Relaxed crystal structures

MnNi3H (Pm-3m), relaxed in PBE:
{"group": "Pm-3m", "cell": {"a": 3.633}, "sites": [["Ni", "3c", 0, 0.5, 0.5], ["Mn", "1a", 0, 0, 0], ["H", "1b", 0.5, 0.5, 0.5]]}

Ni2H (P-3m1), relaxed in r2SCAN:
{"group": "P-3m1", "cell": {"a": 2.517, "c": 4.199}, "sites": [["Ni", "2d", "1/3", "2/3", 0.2605], ["H", "1a", 0, 0, 0]]}

MnNi3H (P63/mmc), relaxed in r2SCAN:
{"group": "P6_3/mmc", "cell": {"a": 5.094, "c": 4.182}, "sites": [["Mn", "2c", "1/3", "2/3", 0.25], ["Ni", "6h", 0.8328, 0.6656, 0.25], ["H", "2a", 0, 0, 0]]}

MnNi7H2 (Fm-3m), relaxed in r2SCAN:
{"group": "Fm-3m", "cell": {"a": 7.153}, "sites": [["Mn", "4a", 0, 0, 0], ["Ni", "4b", 0.5, 0.5, 0.5], ["Ni", "24d", 0, 0.25, 0.25], ["H", "8c", 0.25, 0.25, 0.25]]}

Mn2Ni6H (Fm-3m), relaxed in r2SCAN:
{"group": "Fm-3m", "cell": {"a": 7.152}, "sites": [["Mn", "8c", 0.25, 0.25, 0.25], ["Ni", "24e", 0.2528, 0, 0], ["H", "4a", 0, 0, 0]]}

Mn2Ni6H5 (R-3m), relaxed in r2SCAN:
{"group": "R-3m", "cell": {"a": 5.211, "c": 12.862}, "sites": [["Mn", "6c", 0, 0, 0.2358], ["Ni", "18h", 0.1686, 0.8314, 0.0813], ["H", "3a", 0, 0, 0], ["H", "3b", 0, 0, 0.5], ["H", "9e", 0.5, 0, 0]]}

MnNi4H4 (I4/m), relaxed in r2SCAN:
{"group": "I4/m", "cell": {"a": 5.986, "c": 3.573}, "sites": [["Mn", "2a", 0, 0, 0], ["Ni", "8h", 0.2002, 0.3951, 0], ["H", "8h", 0.3239, 0.125, 0]]}

MnNi4H3 (Cm), relaxed in r2SCAN:
{"group": "Im", "cell": {"a": 5.929, "b": 3.571, "c": 5.841, "beta": 89.28}, "sites": [["Mn", "2a", 0.004, 0, 0.99], ["Ni", "2a", 0.2067, 0, 0.397], ["Ni", "2a", 0.8036, 0, 0.5982], ["Ni", "2a", 0.6084, 0, 0.1946], ["Ni", "2a", 0.3995, 0, 0.7976], ["H", "2a", 0.3277, 0, 0.1194], ["H", "2a", 0.6783, 0, 0.8828], ["H", "2a", 0.8753, 0, 0.3132]]}

Mn2Ni6H (P4/mmm), relaxed in r2SCAN:
{"group": "P4/mmm", "cell": {"a": 5.057, "c": 3.58}, "sites": [["Mn", "2e", 0, 0.5, 0.5], ["Ni", "4j", 0.2533, 0.2533, 0], ["Ni", "1b", 0, 0, 0.5], ["Ni", "1d", 0.5, 0.5, 0.5], ["H", "1a", 0, 0, 0]]}

Mn2Ni6H (P-3m1), relaxed in r2SCAN:
{"group": "P-3m1", "cell": {"a": 5.068, "c": 4.136}, "sites": [["Mn", "2d", "1/3", "2/3", 0.253], ["Ni", "6i", 0.8345, 0.1655, 0.2526], ["H", "1a", 0, 0, 0]]}
